Relaxed crystal structures

Mn3Co4Al (I4/mmm), relaxed in r2SCAN:
{"group": "I4/mmm", "cell": {"a": 4, "c": 11.385}, "sites": [["Mn", "2a", 0, 0, 0], ["Mn", "4e", 0, 0, 0.2507], ["Co", "8g", 0, 0.5, 0.1279], ["Al", "2b", 0, 0, 0.5]]}

Co2MnSb (P4/mmm), relaxed in r2SCAN:
{"group": "P4/mmm", "cell": {"a": 4.143, "c": 3.15}, "sites": [["Mn", "1a", 0, 0, 0], ["Sb", "1c", 0.5, 0.5, 0], ["Co", "2e", 0, 0.5, 0.5]]}

Co2MnGa (P4/mmm), relaxed in r2SCAN:
{"group": "P4/mmm", "cell": {"a": 3.989, "c": 2.892}, "sites": [["Mn", "1a", 0, 0, 0], ["Ga", "1c", 0.5, 0.5, 0], ["Co", "2e", 0, 0.5, 0.5]]}
